Relaxed structures from a DFT study of these cases:
- an O vacancy with added Cl near the interface of amorphous SiO2 on amorphous InGaZnO4
- an O vacancy near the interface of amorphous SiO2 on amorphous InGaZnO4

They can include metastable forms and reference structures, such as a clean host or a free molecule. Learned potentials proposed many of the starting structures, and made any amorphous part.

A periodic cell (ClGa20In20O149Si35Zn20, charge +1), relaxed in r2SCAN:
245
Lattice="11 0 0 0 11 0 0 0 26.3236" pbc="T T T"
O 6.898 4.524 0.044
Si 9.339 10.077 0.088
O 4.738 10.267 0.127
O 7.643 9.957 0.156
O 6.727 1.877 0.426
O 9.776 0.545 0.453
O 1.57 7.459 0.523
Zn 8.848 2.137 0.621
O 4.646 3.748 0.584
Zn 0.472 5.778 0.579
Ga 6.296 0.136 0.728
O 2.167 2.492 0.736
O 2.07 10.397 0.819
In 5.429 5.79 0.949
O 9.571 6.015 1.012
O 6.668 7.465 1.174
O 10.024 9.031 1.153
In 8.665 7.574 1.907
Ga 0.943 8.746 1.872
Zn 3.021 3.879 1.97
In 1.894 1.004 2.198
O 9.071 3.244 2.184
O 1.091 4.743 2.2
O 6.079 10.794 2.499
O 4.325 5.416 2.694
Zn 4.629 9.393 2.669
O 2.727 8.468 2.827
Ga 10.711 3.636 2.865
O 10.978 7.5 3.075
O 6.026 2.866 3.18
O 0.738 10.258 3.152
O 0.477 2.045 3.345
O 3.518 10.945 3.314
O 3.165 2.552 3.441
Zn 7.878 2.502 3.462
Zn 3.69 7.011 3.739
O 8.184 8.563 3.68
Ga 5.58 4.533 3.8
O 7.039 5.658 3.926
Zn 0.835 5.938 3.879
Zn 7.421 10.303 3.865
In 5.043 1.222 3.995
Ga 2.264 9.846 4.141
O 8.569 0.849 4.235
O 5.152 8.251 4.247
O 10.384 4.56 4.504
In 10.655 0.635 4.657
In 9.993 8.216 4.774
O 2.438 6.166 4.939
Zn 6.849 7.434 4.867
Ga 2.564 2.234 5.159
O 6.183 10.918 5.285
O 1.759 0.587 5.399
In 8.429 4.971 5.377
O 4.789 4.613 5.462
O 7.309 3.193 5.598
O 2.67 9.04 5.709
O 10.56 9.878 5.783
O 4.264 1.911 5.908
O 8.632 6.99 5.872
Zn 5.035 9.341 5.95
O 0.219 7.052 6.096
In 7.926 1.26 6.34
O 10.118 1.894 6.308
O 1.887 3.582 6.285
Zn 10.886 3.684 6.312
Ga 3.175 5.007 6.279
Ga 1.924 7.551 6.509
Ga 5.663 3.543 6.739
O 6.227 7.964 6.92
In 1.996 10.52 7.245
O 9.473 4.808 7.311
O 3.045 6.413 7.447
Ga 9.998 6.687 7.471
O 8.156 10.56 7.523
Ga 4.514 0.995 7.631
O 6.145 1.854 7.604
Zn 10.031 9.875 7.647
O 4.265 10.171 7.565
O 6.605 4.948 7.677
O 4.022 3.924 7.905
Ga 7.515 8.863 7.865
O 2.759 1.283 8.214
O 1.612 8.657 8.187
Zn 10.373 1.693 8.321
Zn 5.676 6.638 8.349
O 9.213 8.17 8.302
Ga 2.404 3.058 8.423
O 0.321 0.024 8.484
O 8.505 2.249 8.458
Ga 7.986 4.056 8.587
O 0.572 3.279 8.744
O 0.369 6.234 8.752
Ga 6.844 1.473 9.375
In 2.313 6.984 9.392
O 4.378 7.653 9.493
Ga 10.79 4.739 9.586
O 6.834 9.09 9.582
O 5.049 0.738 9.69
In 4.756 9.644 9.708
Zn 4.85 4.132 9.814
O 6.628 3.312 9.909
O 8.964 4.87 9.96
Zn 0.956 9.652 9.96
O 3.121 3.067 10.243
O 6.305 6.123 10.444
O 3.516 5.587 10.584
O 2.84 10.17 10.749
O 7.686 0.709 10.84
In 8.383 9.646 10.817
O 10.354 10.306 10.899
In 3.179 1.167 10.955
O 1.434 8.015 11.091
Ga 7.946 5.851 11.222
O 0.564 5.016 11.264
Ga 4.804 6.766 11.312
O 9.749 2.462 11.463
Zn 2.39 4.318 11.519
In 7.712 2.704 11.747
O 9.012 7.282 11.654
Ga 10.616 0.875 11.826
O 4.764 8.527 12.043
O 1.25 1.728 12.063
O 5.723 2.529 12.347
In 0.162 6.928 12.331
Zn 10.613 3.808 12.446
O 7.632 4.647 12.593
In 2.711 8.95 12.721
O 7.587 9.508 12.747
O 3.633 1.119 13.043
O 4.576 5.741 13.111
O 2.19 6.892 13.428
O 9.981 0.168 13.467
Si 5.134 1.565 13.532
O 2.423 4.214 13.457
Zn 8.539 7.944 13.492
Ga 5.767 9.235 13.507
Zn 7.933 0.23 13.559
O 10.287 5.473 13.621
O 10.417 8.459 13.612
O 5.952 0.159 13.688
O 1.391 10.197 13.734
In 5.994 4.279 13.927
Si 3.123 5.65 13.922
In 2.007 2.101 13.996
O 8.159 2.104 14.011
Si 10.86 9.925 14.133
O 6.709 7.758 14.297
O 10.757 3.093 14.394
O 4.102 9.21 14.523
O 5.072 2.588 14.763
Si 10.343 4.703 15.017
Si 9.278 2.52 15.081
O 6.48 5.392 15.537
O 3.417 5.608 15.516
O 8.998 4.032 15.654
Si 6.886 6.897 15.672
O 10.38 10.004 15.692
O 2.047 2.249 15.965
Cl 8.932 7.136 16.042
O 0.347 5.305 16.079
Si 3.987 9.77 16.063
O 9.665 1.475 16.218
O 5.378 10.547 16.327
O 2.734 10.757 16.289
O 7.894 10.658 16.591
Si 9.494 10.919 16.681
O 6.253 7.674 16.908
Si 3.636 5.078 17.041
Si 2.459 1.164 17.072
O 4.623 3.826 17.073
O 3.877 8.616 17.189
Si 6.5 0.14 17.302
O 6.358 1.754 17.381
O 2.208 4.722 17.733
Si 0.704 5.296 17.661
O 3.788 1.525 17.935
Si 5.043 2.547 17.939
Si 4.973 7.65 17.892
O 4.322 6.195 17.986
O 1.261 1.026 18.14
O 0.662 6.832 18.196
O 10.004 10.689 18.18
O 10.642 4.405 18.491
O 6.359 10.585 18.815
Si 10.979 0.67 19.031
O 10.07 1.971 19.349
O 5.581 8.136 19.318
O 5.393 3.037 19.446
O 2.598 8.022 19.627
Si 1.151 7.287 19.67
Si 10.363 3.485 19.801
Si 5.754 9.631 19.964
O 3.146 3.975 20.447
O 0.128 8.323 20.385
O 4.232 9.957 20.437
O 0.452 10.949 20.379
O 1.298 5.944 20.548
O 0.686 3.424 20.716
Si 4.725 3.804 20.688
O 9.138 4.061 20.711
O 5.298 5.312 20.881
Si 3.287 8.735 20.923
Si 1.788 4.515 21.105
Si 0.577 9.622 21.274
O 6.644 9.742 21.297
O 4.049 7.582 21.773
O 2.094 9.381 21.791
O 4.963 2.97 22.048
Si 5.033 6.345 22.097
Si 8.827 3.912 22.296
O 6.485 6.927 22.448
O 7.546 2.968 22.539
O 10.711 9.818 22.593
O 1.941 4.694 22.696
Si 6.677 10.322 22.829
O 6.023 0.797 22.934
O 8.892 7.991 22.875
Si 6.106 2.396 23.027
O 10.166 3.376 23.022
O 8.534 5.354 23.038
Si 7.856 6.827 23.25
O 8.253 10.55 23.153
O 4.404 5.499 23.356
Si 9.396 9.449 23.404
Si 2.943 5.014 23.908
O 5.995 9.322 23.876
O 5.793 2.888 24.542
Si 10.575 3.398 24.594
O 2.387 6.302 24.739
O 0.741 2.307 24.838
O 2.979 3.647 24.791
O 7.583 6.876 24.859
O 9.746 9.441 24.974
O 2.849 9.051 25.091
O 2.998 0.883 25.154
O 10.915 4.889 25.188
O 9.136 3.137 25.34
Si 2.252 2.331 25.442
In 8.721 5.23 25.666
Si 2.773 7.538 25.716
In 6.194 8.416 25.661
Si 3.149 10.435 25.921
Si 5.955 3.199 26.118
O 4.324 7.251 26.205

A periodic cell (ClGa20In20O149Si35Zn20, net moment 1 μB), relaxed in r2SCAN:
245
Lattice="11 0 0 0 11 0 0 0 26.3236" pbc="T T T"
O 6.892 4.536 0.022
O 7.648 9.969 0.14
Si 9.342 10.072 0.089
O 4.755 10.283 0.083
O 9.791 0.543 0.424
O 6.739 1.883 0.413
O 1.562 7.47 0.513
Zn 8.854 2.129 0.625
O 4.649 3.744 0.579
Zn 0.482 5.777 0.584
Ga 6.3 0.144 0.725
O 2.162 2.501 0.725
O 2.092 10.423 0.802
In 5.428 5.796 0.964
O 9.585 6.01 1.021
O 6.688 7.456 1.163
O 10.015 9.025 1.157
In 8.677 7.557 1.945
Ga 0.92 8.73 1.894
Zn 3.005 3.885 1.973
In 1.886 1.007 2.193
O 9.05 3.242 2.177
O 1.081 4.741 2.197
O 6.071 10.79 2.487
O 4.295 5.412 2.685
Zn 4.617 9.39 2.67
O 2.688 8.464 2.825
Ga 10.691 3.634 2.861
O 10.943 7.493 3.091
O 0.724 10.264 3.133
O 6.008 2.869 3.16
O 0.454 2.04 3.332
O 3.51 10.936 3.303
O 3.147 2.545 3.428
Zn 7.863 2.505 3.477
Zn 3.659 7.007 3.733
O 8.173 8.562 3.699
Ga 5.56 4.532 3.791
O 7.021 5.659 3.904
Zn 0.807 5.928 3.891
Zn 7.401 10.3 3.871
In 5.029 1.225 3.983
Ga 2.244 9.855 4.14
O 8.557 0.84 4.231
O 5.128 8.239 4.22
O 10.363 4.558 4.495
In 10.64 0.623 4.652
In 9.971 8.201 4.816
O 2.413 6.168 4.942
Zn 6.822 7.428 4.859
Ga 2.546 2.241 5.152
O 6.149 10.914 5.273
O 1.757 0.583 5.376
In 8.403 4.973 5.373
O 4.765 4.617 5.451
O 7.29 3.179 5.581
O 2.663 9.031 5.7
O 10.627 9.858 5.788
O 4.252 1.927 5.896
O 8.599 6.988 5.895
Zn 5.002 9.337 5.927
O 0.202 7.019 6.132
In 7.912 1.248 6.343
O 10.109 1.879 6.306
O 1.859 3.582 6.273
Zn 10.862 3.674 6.303
Ga 3.151 4.999 6.281
Ga 1.913 7.544 6.504
Ga 5.634 3.526 6.718
O 6.178 7.944 6.885
In 1.96 10.512 7.228
O 9.448 4.786 7.3
O 3.055 6.417 7.444
O 8.162 10.5 7.448
Ga 9.995 6.647 7.518
O 4.236 10.17 7.548
Ga 4.484 0.993 7.612
O 6.119 1.842 7.597
Zn 10.026 9.842 7.64
O 6.577 4.933 7.653
Ga 7.499 8.813 7.818
O 3.996 3.922 7.902
O 2.734 1.278 8.192
O 1.592 8.639 8.186
Zn 10.357 1.683 8.324
Zn 5.584 6.611 8.277
O 9.196 8.143 8.318
O 8.474 2.227 8.443
Ga 2.388 3.048 8.447
O 0.303 0.01 8.477
Ga 7.968 4.043 8.555
O 0.556 3.255 8.773
O 0.349 6.178 8.812
Ga 6.792 1.492 9.38
In 2.284 6.97 9.393
O 4.354 7.636 9.493
O 6.801 9.1 9.525
O 5.021 0.737 9.69
Ga 10.771 4.68 9.663
In 4.728 9.637 9.659
Zn 4.829 4.143 9.812
O 6.61 3.321 9.908
O 8.935 4.849 9.94
Zn 0.949 9.659 9.96
O 3.125 3.058 10.253
O 6.271 6.098 10.44
O 3.469 5.587 10.614
In 8.365 9.7 10.709
O 2.848 10.137 10.746
O 7.668 0.737 10.834
O 10.335 10.314 10.875
In 3.179 1.144 10.975
O 1.404 8.009 11.101
Ga 7.925 5.844 11.178
Ga 4.781 6.765 11.293
O 9.779 2.502 11.428
O 0.501 4.973 11.362
Zn 2.349 4.285 11.526
O 9.027 7.253 11.593
In 7.74 2.722 11.727
Ga 10.611 0.892 11.807
O 1.294 1.613 11.994
O 4.748 8.504 12.063
In 0.143 6.91 12.33
O 5.736 2.525 12.357
Zn 10.532 3.835 12.61
O 7.647 4.664 12.584
O 7.516 9.53 12.639
In 2.694 8.927 12.701
O 3.628 1.134 13.082
O 4.588 5.755 13.133
Zn 8.499 8.007 13.318
O 9.939 0.079 13.411
O 2.176 6.871 13.444
Zn 7.925 0.267 13.478
O 2.458 4.193 13.462
Ga 5.754 9.274 13.472
Si 5.13 1.575 13.554
O 5.959 0.172 13.711
O 10.189 5.544 13.721
O 10.358 8.389 13.672
O 1.362 10.118 13.76
In 5.988 4.254 13.861
Si 3.124 5.634 13.922
In 1.921 2.092 13.982
O 8.207 2.126 13.987
Si 10.822 9.879 14.126
O 10.845 2.744 14.181
O 6.813 7.838 14.351
O 4.132 9.205 14.54
O 5.125 2.594 14.788
Si 9.441 2.506 14.974
Si 10.002 5.257 15.267
O 6.543 5.373 15.476
O 3.437 5.617 15.525
O 9.097 3.99 15.616
Si 6.833 6.885 15.644
O 10.35 9.983 15.689
O 2.146 2.248 15.96
O 0.337 5.373 16.121
Si 4.018 9.773 16.072
O 9.689 1.492 16.201
Cl 8.989 6.958 16.207
O 2.758 10.735 16.336
O 5.403 10.555 16.35
O 7.918 10.659 16.628
Si 9.514 10.954 16.669
O 6.316 7.626 16.942
Si 3.655 5.076 17.04
Si 2.505 1.173 17.076
O 4.651 3.834 17.084
O 3.935 8.602 17.189
Si 6.528 0.157 17.316
O 6.392 1.769 17.405
O 2.228 4.729 17.739
Si 0.736 5.32 17.69
Si 5.073 2.555 17.949
Si 5.006 7.64 17.914
O 3.829 1.523 17.959
O 4.349 6.188 17.994
O 1.304 1.058 18.151
O 0.695 6.857 18.227
O 10.05 10.708 18.164
O 10.659 4.439 18.513
O 6.384 10.595 18.83
Si 0.015 0.688 19.02
O 10.098 1.986 19.342
O 5.621 8.139 19.329
O 5.422 3.061 19.454
O 2.631 8.042 19.649
Si 1.185 7.308 19.699
Si 10.379 3.495 19.808
Si 5.789 9.639 19.976
O 3.158 3.974 20.441
O 0.159 8.34 20.41
O 0.472 10.967 20.377
O 4.268 9.966 20.453
O 1.331 5.958 20.563
O 0.699 3.441 20.726
Si 4.738 3.815 20.694
O 9.143 4.061 20.706
O 5.296 5.328 20.889
Si 3.315 8.757 20.947
Si 1.81 4.522 21.114
Si 0.601 9.651 21.286
O 6.684 9.743 21.302
O 4.067 7.599 21.796
O 2.121 9.417 21.802
O 4.968 2.975 22.049
Si 5.049 6.357 22.114
Si 8.833 3.92 22.294
O 6.506 6.935 22.443
O 7.548 2.982 22.535
O 10.731 9.842 22.602
O 1.967 4.7 22.699
Si 6.703 10.328 22.835
O 6.04 0.801 22.919
O 8.91 8.008 22.857
Si 6.113 2.4 23.028
O 10.169 3.379 23.017
O 8.553 5.371 23.009
Si 7.879 6.84 23.246
O 8.278 10.567 23.16
O 4.423 5.51 23.369
Si 9.414 9.458 23.409
Si 2.958 5.029 23.92
O 6.024 9.318 23.869
O 5.795 2.885 24.538
Si 10.582 3.408 24.592
O 2.396 6.324 24.729
O 0.754 2.32 24.817
O 2.99 3.662 24.794
O 7.611 6.886 24.851
O 9.758 9.426 24.976
O 3.008 0.9 25.128
O 2.852 9.064 25.08
O 10.923 4.9 25.175
O 9.147 3.142 25.342
Si 2.259 2.341 25.436
In 8.726 5.234 25.686
Si 2.773 7.556 25.72
In 6.204 8.423 25.671
Si 3.161 10.454 25.905
Si 5.958 3.203 26.117
O 4.323 7.264 26.21

A periodic cell (ClGa20In20O149Si35Zn20, charge +1), relaxed in r2SCAN:
245
Lattice="11 0 0 0 11 0 0 0 26.3236" pbc="T T T"
O 6.894 4.533 0.03
Si 9.341 10.084 0.09
O 4.741 10.271 0.118
O 7.646 9.965 0.154
O 6.729 1.883 0.423
O 9.781 0.55 0.46
O 1.564 7.465 0.522
Zn 8.844 2.139 0.62
O 4.648 3.752 0.586
Zn 0.471 5.781 0.578
Ga 6.296 0.142 0.727
O 2.162 2.497 0.732
O 2.074 10.408 0.812
In 5.429 5.796 0.952
O 9.571 6.014 1.014
O 6.672 7.466 1.17
O 10.022 9.03 1.15
In 8.668 7.575 1.912
Ga 0.93 8.744 1.877
Zn 3.011 3.883 1.965
In 1.88 1.007 2.192
O 9.055 3.241 2.185
O 1.079 4.742 2.197
O 6.069 10.796 2.494
O 4.306 5.42 2.686
Zn 4.612 9.397 2.66
O 2.705 8.471 2.826
Ga 10.695 3.635 2.863
O 10.959 7.501 3.083
O 0.725 10.266 3.139
O 6.01 2.866 3.171
O 0.466 2.048 3.348
O 3.506 10.944 3.307
O 3.152 2.553 3.432
Zn 7.863 2.502 3.469
Zn 3.668 7.011 3.734
O 8.175 8.566 3.679
Ga 5.557 4.53 3.792
O 7.018 5.655 3.909
Zn 0.817 5.934 3.875
Zn 7.403 10.302 3.867
In 5.027 1.224 3.987
Ga 2.247 9.854 4.139
O 8.555 0.844 4.237
O 5.134 8.249 4.229
O 10.363 4.564 4.495
In 10.641 0.627 4.652
Zn 6.828 7.432 4.849
In 9.973 8.2 4.793
O 2.416 6.171 4.938
Ga 2.543 2.239 5.149
O 6.157 10.917 5.278
O 1.752 0.584 5.385
In 8.404 4.975 5.368
O 4.763 4.617 5.451
O 7.291 3.188 5.586
O 2.655 9.034 5.702
O 10.591 9.861 5.775
O 4.248 1.923 5.897
O 8.595 6.992 5.87
Zn 5.011 9.339 5.934
O 0.196 7.029 6.12
In 7.914 1.258 6.343
O 10.109 1.887 6.303
O 1.86 3.583 6.272
Zn 10.864 3.681 6.301
Ga 3.15 5.003 6.278
Ga 1.906 7.546 6.5
Ga 5.635 3.536 6.721
O 6.188 7.953 6.902
In 1.969 10.514 7.232
O 9.447 4.798 7.289
O 3.03 6.413 7.444
Ga 9.996 6.654 7.507
O 4.239 10.173 7.548
O 8.161 10.521 7.467
Ga 4.485 0.997 7.614
O 6.118 1.852 7.594
Zn 10.028 9.849 7.634
O 6.579 4.944 7.653
Ga 7.502 8.835 7.827
O 3.995 3.924 7.899
O 2.733 1.282 8.193
O 1.582 8.647 8.181
Zn 10.354 1.689 8.321
Zn 5.624 6.626 8.318
O 9.197 8.149 8.297
O 8.476 2.241 8.434
Ga 2.384 3.052 8.436
O 0.303 0.018 8.467
Ga 7.965 4.052 8.555
O 0.553 3.268 8.761
O 0.346 6.187 8.801
Ga 6.791 1.504 9.374
In 2.279 6.983 9.389
O 4.348 7.648 9.488
O 6.807 9.103 9.537
O 5.019 0.741 9.682
Ga 10.767 4.691 9.657
In 4.73 9.643 9.671
Zn 4.822 4.137 9.813
O 6.607 3.331 9.903
O 8.932 4.874 9.924
Zn 0.939 9.667 9.962
O 3.115 3.064 10.244
O 6.266 6.118 10.422
O 3.465 5.591 10.597
In 8.353 9.716 10.738
O 2.841 10.145 10.736
O 7.662 0.746 10.816
O 10.32 10.333 10.858
In 3.163 1.152 10.967
O 1.397 8.018 11.093
Ga 7.918 5.854 11.172
Ga 4.771 6.767 11.296
O 9.767 2.519 11.414
O 0.495 4.986 11.352
Zn 2.343 4.294 11.518
O 9.009 7.271 11.588
In 7.73 2.717 11.739
Ga 10.593 0.908 11.807
O 1.28 1.62 11.979
O 4.742 8.515 12.051
O 5.722 2.529 12.341
In 0.137 6.921 12.33
Zn 10.524 3.849 12.604
O 7.629 4.672 12.568
In 2.689 8.936 12.707
O 7.512 9.542 12.658
O 3.614 1.139 13.066
O 4.579 5.764 13.113
Zn 8.488 8.007 13.328
O 9.92 0.084 13.398
O 2.448 4.201 13.447
O 2.171 6.88 13.428
Zn 7.911 0.265 13.542
Si 5.115 1.582 13.541
Ga 5.742 9.278 13.478
O 5.942 0.179 13.703
O 10.179 5.558 13.711
O 10.35 8.398 13.661
O 1.346 10.133 13.737
In 5.978 4.261 13.862
Si 3.115 5.64 13.913
In 1.909 2.097 13.976
O 8.196 2.139 13.978
Si 10.81 9.89 14.118
O 10.832 2.746 14.161
O 6.791 7.836 14.339
O 4.113 9.212 14.529
O 5.106 2.604 14.772
Si 9.433 2.52 14.967
Si 9.991 5.277 15.262
O 6.535 5.377 15.469
O 3.435 5.619 15.51
O 9.089 4.005 15.6
Si 6.815 6.891 15.641
O 10.338 9.997 15.678
O 2.134 2.257 15.948
O 0.323 5.391 16.116
Si 4.001 9.78 16.067
O 9.678 1.503 16.188
Cl 8.973 6.975 16.196
O 5.391 10.555 16.339
O 2.743 10.747 16.319
O 7.903 10.673 16.6
Si 9.501 10.966 16.663
O 6.294 7.636 16.932
Si 3.643 5.079 17.032
Si 2.487 1.181 17.069
O 4.641 3.837 17.074
O 3.914 8.607 17.18
Si 6.514 0.16 17.308
O 6.374 1.77 17.396
O 2.214 4.73 17.723
Si 0.724 5.327 17.689
Si 5.058 2.559 17.946
Si 4.986 7.647 17.911
O 3.812 1.529 17.951
O 4.334 6.193 17.984
O 1.281 1.066 18.134
O 0.69 6.862 18.229
O 10.027 10.721 18.158
O 10.647 4.446 18.51
O 6.381 10.592 18.819
Si 10.998 0.699 19.015
O 10.082 1.996 19.342
O 5.606 8.144 19.323
O 5.408 3.067 19.449
Si 1.178 7.312 19.702
O 2.626 8.044 19.651
Si 10.367 3.505 19.808
Si 5.779 9.643 19.97
O 3.148 3.98 20.441
O 0.152 8.346 20.409
O 4.26 9.974 20.446
O 0.463 10.973 20.366
O 1.322 5.964 20.57
O 0.688 3.446 20.724
Si 4.728 3.824 20.691
O 9.137 4.076 20.713
O 5.285 5.337 20.887
Si 3.307 8.766 20.947
Si 1.8 4.526 21.114
Si 0.593 9.66 21.28
O 6.67 9.745 21.301
O 4.063 7.612 21.801
O 2.112 9.428 21.799
O 4.964 2.988 22.049
Si 5.04 6.364 22.113
Si 8.829 3.926 22.3
O 6.499 6.937 22.449
O 7.544 2.99 22.543
O 10.72 9.855 22.595
O 1.959 4.695 22.703
Si 6.689 10.335 22.831
O 6.028 0.808 22.918
O 8.905 8.012 22.872
Si 6.107 2.407 23.025
O 10.166 3.382 23.021
O 8.549 5.372 23.039
O 8.263 10.571 23.161
Si 7.871 6.846 23.252
O 4.415 5.515 23.37
Si 9.407 9.47 23.405
Si 2.954 5.022 23.919
O 6.006 9.334 23.876
O 5.789 2.887 24.541
Si 10.578 3.403 24.593
O 2.39 6.307 24.744
O 0.747 2.314 24.829
O 2.988 3.653 24.797
O 7.598 6.895 24.86
O 9.757 9.454 24.975
O 3.002 0.89 25.147
O 2.848 9.056 25.088
O 10.917 4.896 25.184
O 9.14 3.141 25.341
Si 2.255 2.336 25.439
In 8.722 5.236 25.666
Si 2.771 7.546 25.721
In 6.197 8.425 25.663
Si 3.151 10.442 25.916
Si 5.954 3.204 26.117
O 4.323 7.261 26.211

A periodic cell (ClGa20In20O149Si35Zn20, charge +1), relaxed in r2SCAN:
245
Lattice="11 0 0 0 11 0 0 0 26.3236" pbc="T T T"
O 4.773 10.285 0.027
Si 9.316 10.069 0.056
O 7.622 9.96 0.162
O 9.782 0.528 0.42
O 6.755 1.893 0.508
O 1.55 7.496 0.522
O 4.649 3.721 0.612
Zn 0.457 5.805 0.558
Ga 6.289 0.147 0.732
Zn 8.866 2.115 0.653
O 2.164 2.523 0.736
O 2.126 10.436 0.83
In 5.399 5.784 0.891
O 9.55 6.031 0.991
O 6.632 7.456 1.136
O 10.011 9.017 1.111
In 8.62 7.58 1.88
Ga 0.906 8.75 1.888
Zn 3.011 3.898 1.978
In 1.905 1.03 2.192
O 9.059 3.299 2.152
O 1.093 4.785 2.185
O 6.022 10.803 2.492
O 4.295 5.455 2.669
Zn 4.591 9.417 2.697
Ga 10.699 3.681 2.834
O 2.683 8.49 2.846
O 10.945 7.534 3.096
O 5.975 2.915 3.178
O 0.701 10.272 3.162
O 0.461 2.078 3.305
O 3.148 2.542 3.425
Zn 7.836 2.61 3.43
O 3.495 10.96 3.362
O 8.149 8.596 3.631
Zn 3.666 7.03 3.737
Ga 5.556 4.59 3.789
Zn 7.439 10.361 3.803
O 7.009 5.724 3.887
Zn 0.831 5.974 3.859
In 5.015 1.27 4.018
O 8.536 0.941 4.145
Ga 2.23 9.87 4.159
O 5.105 8.292 4.266
O 10.338 4.652 4.431
In 10.612 0.669 4.601
Zn 6.837 7.508 4.825
In 9.947 8.259 4.783
O 2.398 6.239 4.973
Ga 2.484 2.227 5.134
In 8.399 5.039 5.348
O 6.231 10.978 5.26
O 1.668 0.578 5.431
O 4.768 4.659 5.45
O 7.309 3.258 5.553
O 2.613 9.102 5.747
O 10.07 10.024 5.764
O 4.149 1.857 5.924
O 8.601 7.037 5.871
Zn 5.059 9.461 5.928
O 1.771 3.653 6.056
O 10.124 1.945 6.239
Zn 10.841 3.75 6.204
O 0.205 7.211 6.172
In 7.945 1.297 6.258
Ga 3.101 4.964 6.256
Ga 1.956 7.578 6.524
Ga 5.645 3.608 6.756
O 6.208 8.067 6.866
O 9.488 4.857 7.253
In 2.044 10.589 7.308
O 3.156 6.456 7.429
O 6.149 1.923 7.513
Ga 9.99 6.728 7.507
O 4.249 10.245 7.557
Ga 4.517 1.079 7.696
O 6.575 5.006 7.659
Zn 9.895 10.02 7.686
O 3.917 3.969 7.773
Zn 5.285 6.585 7.849
O 7.884 10.719 7.793
Ga 7.443 8.859 7.978
Zn 10.507 1.825 8.263
O 8.605 2.28 8.329
O 9.193 8.255 8.289
O 1.694 8.693 8.256
O 0.308 0.066 8.428
O 2.797 1.356 8.45
Ga 7.992 4.068 8.529
Ga 2.559 3.169 8.696
O 0.39 6.249 8.786
O 0.714 3.356 8.853
Ga 7.074 1.224 9.116
O 4.489 7.625 9.365
In 2.294 7.029 9.45
O 5.172 0.737 9.641
Ga 10.821 4.767 9.686
O 6.83 8.909 9.724
In 4.795 9.668 9.693
O 6.821 3.153 9.822
O 8.968 5.004 9.832
Zn 0.972 9.654 9.96
O 3.359 3.24 10.466
O 7.775 0.513 10.692
Zn 5.25 3.872 10.679
O 2.905 10.162 10.728
O 3.35 5.945 10.936
In 8.446 9.458 10.948
O 10.391 10.23 10.895
In 3.202 1.184 10.952
O 6.185 5.675 11.04
Ga 4.894 6.94 11.076
O 1.357 8.037 11.166
O 9.947 2.399 11.284
Ga 8.018 5.722 11.298
O 0.469 5.029 11.423
In 7.908 2.418 11.505
Zn 2.368 4.491 11.678
O 8.884 7.268 11.737
Ga 10.711 0.818 11.8
O 1.384 1.559 12.008
O 4.779 8.576 11.981
O 5.933 2.74 12.309
O 8.287 4.29 12.447
In 0.099 6.981 12.467
Zn 10.301 3.912 12.572
In 2.667 8.896 12.709
O 7.567 9.48 12.845
O 3.727 1.496 13.041
O 9.939 0.139 13.414
Ga 5.693 9.466 13.415
O 5.994 0.348 13.53
Si 5.244 1.802 13.493
O 2.639 4.333 13.582
O 2.072 6.946 13.633
Zn 8.292 7.812 13.705
O 10.196 8.447 13.702
O 1.296 10.088 13.704
Zn 7.964 0.171 13.771
O 10.213 5.65 13.837
In 1.948 2.244 13.964
O 8.281 2.091 14.096
O 10.878 2.846 14.133
O 4.563 6.261 14.09
Si 10.773 9.896 14.127
In 7.013 3.909 14.168
Si 2.991 5.776 14.302
O 7.112 5.931 14.262
O 3.978 9.5 14.361
O 6.371 8.261 14.652
O 5.463 2.723 14.791
Si 5.888 6.751 14.935
Si 9.563 2.552 15.012
Si 9.89 5.412 15.373
O 8.947 4.045 15.493
O 10.352 10.072 15.698
O 2.155 2.097 15.937
O 2.909 5.582 15.898
Si 3.971 9.766 15.98
O 0.197 5.097 16.232
O 9.821 1.596 16.269
Cl 8.997 7.017 16.287
O 5.326 10.616 16.254
O 7.886 10.877 16.372
O 5.828 6.545 16.542
O 2.677 10.57 16.493
Si 9.498 0.041 16.649
O 4.07 8.405 16.844
Si 2.408 1.057 17.117
Si 6.487 0.202 17.19
O 4.456 3.815 17.203
Si 3.347 4.971 17.326
O 6.268 1.793 17.396
Si 4.939 7.323 17.68
Si 0.523 5.17 17.805
O 3.718 1.441 18.01
Si 4.933 2.501 18.012
O 1.967 4.473 18.029
O 1.157 1.01 18.143
O 3.977 6.153 18.244
O 0.569 6.732 18.249
O 9.868 10.729 18.175
O 10.355 4.412 18.616
O 6.514 10.512 18.65
O 5.799 8.018 18.885
Si 10.886 0.65 19.055
O 9.985 1.935 19.444
O 5.321 2.931 19.523
O 2.524 8.049 19.486
Si 1.129 7.25 19.667
Si 5.865 9.464 19.693
Si 10.213 3.452 19.907
O 4.325 9.805 20.086
O 0.132 8.275 20.425
O 0.354 10.9 20.388
O 3.088 3.862 20.561
O 1.385 5.955 20.588
Si 3.321 8.719 20.728
O 0.58 3.468 20.75
Si 4.673 3.714 20.765
O 8.984 3.986 20.823
O 5.269 5.217 20.875
Si 1.737 4.492 21.149
O 6.639 9.56 21.112
Si 0.623 9.586 21.268
O 4.108 7.569 21.567
O 2.201 9.443 21.64
Si 5.018 6.317 22.03
O 4.931 2.912 22.136
Si 8.754 3.843 22.415
O 6.489 6.841 22.402
Si 6.722 10.199 22.633
O 7.505 2.883 22.705
O 1.847 4.674 22.745
O 10.836 9.69 22.653
O 6.038 0.668 22.76
O 8.922 7.901 22.846
O 8.314 10.458 22.883
Si 6.062 2.246 23.065
O 10.137 3.334 23.065
O 8.481 5.29 23.158
O 4.321 5.551 23.302
Si 7.829 6.799 23.26
Si 9.423 9.38 23.33
O 6.108 9.229 23.75
Si 2.885 5.053 23.907
O 5.699 2.612 24.608
Si 10.582 3.397 24.625
O 2.338 6.351 24.724
O 0.762 2.32 24.839
O 2.984 3.705 24.817
O 7.554 6.908 24.861
O 9.649 9.448 24.921
O 3.01 0.923 25.143
O 2.825 9.089 25.076
O 10.917 4.899 25.186
Si 2.267 2.368 25.445
O 9.157 3.136 25.391
In 6.174 8.445 25.619
In 8.699 5.228 25.652
Si 2.744 7.577 25.705
Si 3.162 10.472 25.898
Si 5.932 3.145 26.12
O 6.828 4.519 26.206
O 4.297 7.271 26.172
